Relaxed structures from a DFT study of Ta(HN(CH3)2)(NH) adsorbed on N-terminated ε-TaN(10-11)

They can include metastable forms and reference structures, such as a clean host or a free molecule. Learned potentials proposed many of the starting structures, and made any amorphous part.

A slab (C2H8N50Ta49), relaxed in rev-vdW-DF2 with the first 56 atoms held:
109
Lattice="10.7408 0 0 0 10.4199 0 0 0 27.5" pbc="T T F"
N 3.712 1.023 6
N 9.083 3.628 6
N 3.712 6.233 6
N 9.083 8.838 6
Ta 5.541 0 6.553
Ta 0.17 2.605 6.553
Ta 5.541 5.21 6.553
Ta 0.17 7.815 6.553
Ta 2.224 0 6.961
N 7.594 0.559 6.961
Ta 7.594 2.605 6.961
N 2.224 3.164 6.961
Ta 2.224 5.21 6.961
N 7.594 5.769 6.961
Ta 7.594 7.815 6.961
N 2.224 8.374 6.961
Ta 9.648 0 7.369
Ta 4.277 2.605 7.369
Ta 9.648 5.21 7.369
Ta 4.277 7.815 7.369
N 0.735 1.023 7.922
N 6.106 3.628 7.922
N 0.735 6.233 7.922
N 6.106 8.838 7.922
N 5.292 1.023 8.447
N 10.662 3.628 8.447
N 5.292 6.233 8.447
N 10.662 8.838 8.447
Ta 7.12 0 9
Ta 1.75 2.605 9
Ta 7.12 5.21 9
Ta 1.75 7.815 9
Ta 3.803 0 9.408
N 9.174 0.559 9.408
Ta 9.174 2.605 9.408
N 3.803 3.164 9.408
Ta 3.803 5.21 9.408
N 9.174 5.769 9.408
Ta 9.174 7.815 9.408
N 3.803 8.374 9.408
Ta 0.486 0 9.816
Ta 5.857 2.605 9.816
Ta 0.486 5.21 9.816
Ta 5.857 7.815 9.816
N 2.315 1.023 10.369
N 7.685 3.628 10.369
N 2.315 6.233 10.369
N 7.685 8.838 10.369
N 6.872 1.023 10.894
N 1.501 3.628 10.894
N 6.872 6.233 10.894
N 1.501 8.838 10.894
Ta 8.7 0 11.447
Ta 3.33 2.605 11.447
Ta 8.7 5.21 11.447
Ta 3.33 7.815 11.447
N 0.005 0.548 11.849
N 5.392 3.17 11.826
Ta 0.013 2.593 11.852
Ta 5.385 5.209 11.86
N 0.013 5.756 11.86
Ta 0.024 7.794 11.851
N 5.383 8.367 11.86
Ta 5.4 10.406 11.874
Ta 7.446 2.587 12.268
Ta 2.064 5.216 12.266
Ta 7.438 7.81 12.272
Ta 2.062 10.411 12.27
N 3.884 1.017 12.783
N 9.273 3.634 12.783
N 3.895 6.241 12.804
N 9.277 8.829 12.79
N 3.027 3.612 13.326
N 8.409 6.203 13.34
N 8.427 0.971 13.383
N 3.056 8.834 13.364
Ta 4.896 2.644 13.841
Ta 10.346 5.2 13.939
Ta 4.97 7.838 13.948
Ta 10.361 10.408 13.92
N 6.981 3.175 14.246
N 1.64 0.564 14.345
Ta 1.499 2.579 14.27
Ta 6.863 5.22 14.323
N 1.629 5.79 14.321
Ta 1.503 7.805 14.274
N 7.008 8.384 14.335
Ta 6.877 10.38 14.299
Ta 3.736 0.085 14.6
Ta 3.726 5.231 14.597
Ta 9.1 7.828 14.59
Ta 9.108 2.579 14.707
N 0.032 3.565 15.167
N 5.355 6.22 15.205
N 0.009 8.785 15.165
N 5.423 1.096 15.317
Ta 6.384 2.725 16.135
N 8.175 1.919 16.441
H 5.553 5.021 17.096
H 8.601 1.403 17.215
N 5.876 4.254 17.721
H 7.804 5.112 17.725
H 3.898 3.582 18.037
C 7.065 4.756 18.456
C 4.775 3.869 18.635
H 7.505 3.941 19.046
H 6.781 5.58 19.131
H 5.087 3.014 19.253
H 4.506 4.705 19.301

A slab (C2H8N50Ta49), relaxed in rev-vdW-DF2 with the first 56 atoms held:
109
Lattice="10.7408 0 0 0 10.4199 0 0 0 27.5" pbc="T T F"
N 3.712 1.023 6
N 9.083 3.628 6
N 3.712 6.233 6
N 9.083 8.838 6
Ta 5.541 0 6.553
Ta 0.17 2.605 6.553
Ta 5.541 5.21 6.553
Ta 0.17 7.815 6.553
Ta 2.224 0 6.961
N 7.594 0.559 6.961
Ta 7.594 2.605 6.961
N 2.224 3.164 6.961
Ta 2.224 5.21 6.961
N 7.594 5.769 6.961
Ta 7.594 7.815 6.961
N 2.224 8.374 6.961
Ta 9.648 0 7.369
Ta 4.277 2.605 7.369
Ta 9.648 5.21 7.369
Ta 4.277 7.815 7.369
N 0.735 1.023 7.922
N 6.106 3.628 7.922
N 0.735 6.233 7.922
N 6.106 8.838 7.922
N 5.292 1.023 8.447
N 10.662 3.628 8.447
N 5.292 6.233 8.447
N 10.662 8.838 8.447
Ta 7.12 0 9
Ta 1.75 2.605 9
Ta 7.12 5.21 9
Ta 1.75 7.815 9
Ta 3.803 0 9.408
N 9.174 0.559 9.408
Ta 9.174 2.605 9.408
N 3.803 3.164 9.408
Ta 3.803 5.21 9.408
N 9.174 5.769 9.408
Ta 9.174 7.815 9.408
N 3.803 8.374 9.408
Ta 0.486 0 9.816
Ta 5.857 2.605 9.816
Ta 0.486 5.21 9.816
Ta 5.857 7.815 9.816
N 2.315 1.023 10.369
N 7.685 3.628 10.369
N 2.315 6.233 10.369
N 7.685 8.838 10.369
N 6.872 1.023 10.894
N 1.501 3.628 10.894
N 6.872 6.233 10.894
N 1.501 8.838 10.894
Ta 8.7 0 11.447
Ta 3.33 2.605 11.447
Ta 8.7 5.21 11.447
Ta 3.33 7.815 11.447
N 0.02 0.574 11.804
Ta 5.387 5.202 11.846
Ta 0.011 2.607 11.862
N 5.386 3.161 11.861
N 0.011 5.76 11.87
Ta 0.025 7.798 11.86
N 5.381 8.374 11.855
Ta 5.39 10.416 11.851
Ta 7.442 2.613 12.274
Ta 2.062 5.208 12.267
Ta 7.438 7.809 12.264
Ta 2.08 10.41 12.262
N 3.916 1.025 12.796
N 9.256 3.634 12.82
N 3.897 6.23 12.789
N 9.283 8.831 12.811
N 8.427 0.984 13.319
N 3.044 3.61 13.331
N 3.038 8.797 13.343
N 8.412 6.21 13.368
Ta 10.382 0.014 13.848
Ta 4.981 2.616 13.947
Ta 4.961 7.838 13.925
Ta 10.333 5.191 13.953
N 1.657 0.588 14.317
Ta 1.503 2.601 14.261
N 6.979 3.224 14.291
Ta 6.85 5.218 14.262
N 1.613 5.803 14.322
Ta 1.481 7.82 14.298
N 6.973 8.406 14.284
Ta 6.937 10.416 14.409
Ta 3.755 0.019 14.603
Ta 3.714 5.248 14.595
Ta 9.057 2.5 14.675
Ta 9.011 7.916 14.654
N 5.35 0.986 15.2
N 10.732 3.525 15.17
N 5.356 6.194 15.162
N 0.03 8.871 15.294
N 8.111 1.145 16.077
Ta 9.526 10.165 16.377
H 1.403 10.276 16.682
H 7.411 1.475 16.756
H 0.773 2.036 17.446
N 0.747 10.338 17.49
H 0.935 8.26 17.822
C 0.942 1.221 18.165
C 1.041 9.195 18.386
H 1.962 1.304 18.576
H 2.068 9.261 18.781
H 0.22 1.315 18.99
H 0.332 9.199 19.226

A slab (C2H8N50Ta49), relaxed in rev-vdW-DF2 with the first 56 atoms held:
109
Lattice="10.7408 0 0 0 10.4199 0 0 0 27.5" pbc="T T F"
N 3.712 1.023 6
N 9.083 3.628 6
N 3.712 6.233 6
N 9.083 8.838 6
Ta 5.541 0 6.553
Ta 0.17 2.605 6.553
Ta 5.541 5.21 6.553
Ta 0.17 7.815 6.553
Ta 2.224 0 6.961
N 7.594 0.559 6.961
Ta 7.594 2.605 6.961
N 2.224 3.164 6.961
Ta 2.224 5.21 6.961
N 7.594 5.769 6.961
Ta 7.594 7.815 6.961
N 2.224 8.374 6.961
Ta 9.648 0 7.369
Ta 4.277 2.605 7.369
Ta 9.648 5.21 7.369
Ta 4.277 7.815 7.369
N 0.735 1.023 7.922
N 6.106 3.628 7.922
N 0.735 6.233 7.922
N 6.106 8.838 7.922
N 5.292 1.023 8.447
N 10.662 3.628 8.447
N 5.292 6.233 8.447
N 10.662 8.838 8.447
Ta 7.12 0 9
Ta 1.75 2.605 9
Ta 7.12 5.21 9
Ta 1.75 7.815 9
Ta 3.803 0 9.408
N 9.174 0.559 9.408
Ta 9.174 2.605 9.408
N 3.803 3.164 9.408
Ta 3.803 5.21 9.408
N 9.174 5.769 9.408
Ta 9.174 7.815 9.408
N 3.803 8.374 9.408
Ta 0.486 0 9.816
Ta 5.857 2.605 9.816
Ta 0.486 5.21 9.816
Ta 5.857 7.815 9.816
N 2.315 1.023 10.369
N 7.685 3.628 10.369
N 2.315 6.233 10.369
N 7.685 8.838 10.369
N 6.872 1.023 10.894
N 1.501 3.628 10.894
N 6.872 6.233 10.894
N 1.501 8.838 10.894
Ta 8.7 0 11.447
Ta 3.33 2.605 11.447
Ta 8.7 5.21 11.447
Ta 3.33 7.815 11.447
Ta 0.032 2.577 11.849
N 5.376 8.379 11.84
N 0.021 0.537 11.867
N 5.387 3.159 11.855
Ta 5.399 5.198 11.863
N 0.011 5.767 11.854
Ta 0.005 7.813 11.862
Ta 5.389 10.417 11.855
Ta 2.078 0.004 12.28
Ta 7.45 2.61 12.263
Ta 2.063 5.206 12.268
Ta 7.43 7.801 12.263
N 3.903 1.02 12.805
N 9.297 3.616 12.784
N 3.89 6.225 12.785
N 9.247 8.843 12.803
N 8.434 1.012 13.318
N 3.052 3.609 13.337
N 8.443 6.195 13.353
N 3.015 8.808 13.374
Ta 4.979 2.632 13.931
Ta 10.36 5.184 13.928
Ta 4.893 7.809 13.869
Ta 10.351 10.394 13.944
Ta 6.905 0.052 14.273
N 1.645 0.579 14.338
Ta 1.522 2.589 14.277
N 7.044 3.182 14.333
Ta 6.916 5.192 14.3
N 1.635 5.768 14.338
Ta 1.451 7.78 14.277
N 6.918 8.42 14.256
Ta 9.108 2.631 14.592
Ta 3.748 5.233 14.592
Ta 3.733 0.032 14.662
Ta 9.002 7.786 14.698
N 5.427 1.033 15.134
N 0.022 3.561 15.17
N 10.717 8.748 15.173
N 5.397 6.222 15.351
N 4.669 8.862 15.797
Ta 6.517 7.684 16.135
H 3.915 8.292 16.233
H 7.563 10.268 17.798
H 5.799 10.236 18.026
N 6.764 8.371 18.281
C 6.752 9.852 18.412
H 7.708 8.037 18.523
H 4.766 8.059 18.88
H 5.831 6.632 19.064
C 5.771 7.725 19.171
H 6.883 10.146 19.468
H 5.945 7.995 20.225

A slab (C2H8N50Ta49), relaxed in rev-vdW-DF2 with the first 56 atoms held:
109
Lattice="10.7408 0 0 0 10.4199 0 0 0 27.5" pbc="T T F"
N 3.712 1.023 6
N 9.083 3.628 6
N 3.712 6.233 6
N 9.083 8.838 6
Ta 5.541 0 6.553
Ta 0.17 2.605 6.553
Ta 5.541 5.21 6.553
Ta 0.17 7.815 6.553
Ta 2.224 0 6.961
N 7.594 0.559 6.961
Ta 7.594 2.605 6.961
N 2.224 3.164 6.961
Ta 2.224 5.21 6.961
N 7.594 5.769 6.961
Ta 7.594 7.815 6.961
N 2.224 8.374 6.961
Ta 9.648 0 7.369
Ta 4.277 2.605 7.369
Ta 9.648 5.21 7.369
Ta 4.277 7.815 7.369
N 0.735 1.023 7.922
N 6.106 3.628 7.922
N 0.735 6.233 7.922
N 6.106 8.838 7.922
N 5.292 1.023 8.447
N 10.662 3.628 8.447
N 5.292 6.233 8.447
N 10.662 8.838 8.447
Ta 7.12 0 9
Ta 1.75 2.605 9
Ta 7.12 5.21 9
Ta 1.75 7.815 9
Ta 3.803 0 9.408
N 9.174 0.559 9.408
Ta 9.174 2.605 9.408
N 3.803 3.164 9.408
Ta 3.803 5.21 9.408
N 9.174 5.769 9.408
Ta 9.174 7.815 9.408
N 3.803 8.374 9.408
Ta 0.486 0 9.816
Ta 5.857 2.605 9.816
Ta 0.486 5.21 9.816
Ta 5.857 7.815 9.816
N 2.315 1.023 10.369
N 7.685 3.628 10.369
N 2.315 6.233 10.369
N 7.685 8.838 10.369
N 6.872 1.023 10.894
N 1.501 3.628 10.894
N 6.872 6.233 10.894
N 1.501 8.838 10.894
Ta 8.7 0 11.447
Ta 3.33 2.605 11.447
Ta 8.7 5.21 11.447
Ta 3.33 7.815 11.447
N 0.019 0.574 11.805
Ta 5.387 5.202 11.847
Ta 0.01 2.607 11.862
N 5.387 3.161 11.862
N 0.011 5.76 11.872
Ta 0.025 7.799 11.861
N 5.381 8.373 11.855
Ta 5.391 10.414 11.85
Ta 7.444 2.613 12.275
Ta 2.062 5.207 12.267
Ta 7.438 7.809 12.262
Ta 2.081 10.41 12.257
N 3.918 1.024 12.793
N 9.256 3.633 12.825
N 3.897 6.228 12.789
N 9.283 8.833 12.808
N 8.424 0.982 13.317
N 3.042 3.609 13.335
N 3.034 8.794 13.344
N 8.415 6.213 13.373
Ta 10.389 0.01 13.845
Ta 4.982 2.617 13.948
Ta 4.954 7.836 13.924
Ta 10.333 5.189 13.954
N 1.662 0.583 14.305
Ta 1.502 2.598 14.265
N 6.98 3.223 14.293
Ta 6.851 5.218 14.264
N 1.61 5.806 14.321
Ta 1.476 7.822 14.304
N 6.967 8.404 14.282
Ta 6.934 10.416 14.403
Ta 3.751 0.024 14.596
Ta 3.712 5.25 14.596
Ta 9.06 2.483 14.683
Ta 8.997 7.933 14.653
N 5.348 0.988 15.199
N 10.73 3.522 15.169
N 5.358 6.194 15.162
N 0.042 8.9 15.322
N 8.102 1.152 16.091
Ta 9.472 10.12 16.385
H 7.372 1.488 16.734
H 1.635 0.286 16.967
H 0.639 8.668 17.59
C 1.276 0.148 18
N 0.228 9.517 18.006
H 0.848 1.095 18.359
H 2.125 10.286 18.645
H 9.752 8.388 19.309
C 10.468 9.219 19.361
H 9.957 10.105 19.764
H 0.553 8.95 20.041

A slab (C2H8N50Ta49), relaxed in rev-vdW-DF2 with the first 56 atoms held:
109
Lattice="10.7408 0 0 0 10.4199 0 0 0 27.5" pbc="T T F"
N 3.712 1.023 6
N 9.083 3.628 6
N 3.712 6.233 6
N 9.083 8.838 6
Ta 5.541 0 6.553
Ta 0.17 2.605 6.553
Ta 5.541 5.21 6.553
Ta 0.17 7.815 6.553
Ta 2.224 0 6.961
N 7.594 0.559 6.961
Ta 7.594 2.605 6.961
N 2.224 3.164 6.961
Ta 2.224 5.21 6.961
N 7.594 5.769 6.961
Ta 7.594 7.815 6.961
N 2.224 8.374 6.961
Ta 9.648 0 7.369
Ta 4.277 2.605 7.369
Ta 9.648 5.21 7.369
Ta 4.277 7.815 7.369
N 0.735 1.023 7.922
N 6.106 3.628 7.922
N 0.735 6.233 7.922
N 6.106 8.838 7.922
N 5.292 1.023 8.447
N 10.662 3.628 8.447
N 5.292 6.233 8.447
N 10.662 8.838 8.447
Ta 7.12 0 9
Ta 1.75 2.605 9
Ta 7.12 5.21 9
Ta 1.75 7.815 9
Ta 3.803 0 9.408
N 9.174 0.559 9.408
Ta 9.174 2.605 9.408
N 3.803 3.164 9.408
Ta 3.803 5.21 9.408
N 9.174 5.769 9.408
Ta 9.174 7.815 9.408
N 3.803 8.374 9.408
Ta 0.486 0 9.816
Ta 5.857 2.605 9.816
Ta 0.486 5.21 9.816
Ta 5.857 7.815 9.816
N 2.315 1.023 10.369
N 7.685 3.628 10.369
N 2.315 6.233 10.369
N 7.685 8.838 10.369
N 6.872 1.023 10.894
N 1.501 3.628 10.894
N 6.872 6.233 10.894
N 1.501 8.838 10.894
Ta 8.7 0 11.447
Ta 3.33 2.605 11.447
Ta 8.7 5.21 11.447
Ta 3.33 7.815 11.447
N 5.378 3.154 11.844
Ta 5.385 5.198 11.849
N 0.02 5.771 11.845
Ta 5.394 10.398 11.849
N 0.015 0.561 11.859
Ta 0.02 2.604 11.86
Ta 0.022 7.806 11.86
N 5.382 8.359 11.859
Ta 7.428 2.595 12.26
Ta 2.079 5.196 12.276
Ta 7.435 7.822 12.268
Ta 2.071 10.419 12.268
N 3.911 1.01 12.787
N 9.253 3.627 12.787
N 3.901 6.23 12.802
N 9.273 8.84 12.808
N 8.418 1.008 13.339
N 8.396 6.223 13.336
N 3.032 8.807 13.338
N 3.066 3.586 13.353
Ta 10.349 0.033 13.939
Ta 4.983 2.592 13.913
Ta 10.256 5.25 13.884
Ta 4.99 7.806 13.937
N 1.655 0.594 14.334
Ta 1.517 2.609 14.295
N 6.988 3.157 14.337
Ta 6.861 5.181 14.26
N 1.602 5.784 14.286
Ta 1.487 7.834 14.297
N 7.006 8.408 14.321
Ta 6.871 10.418 14.275
Ta 3.726 0.022 14.592
Ta 9.061 2.653 14.583
Ta 9.1 7.857 14.608
Ta 3.7 5.195 14.714
N 5.423 6.183 15.148
N 5.373 0.968 15.167
N 0.004 8.838 15.162
N 10.692 3.642 15.286
Ta 1.266 4.929 16.173
N 3.029 5.493 16.735
H 3.854 5.685 17.303
H 0.695 2.069 17.63
H 10.29 4.066 18.112
N 0.572 4.104 18.214
C 1.058 2.718 18.439
H 2.156 2.722 18.427
H 0.473 5.985 19.175
H 0.703 2.329 19.409
C 0.893 4.987 19.358
H 1.983 5.077 19.435
H 0.49 4.581 20.3
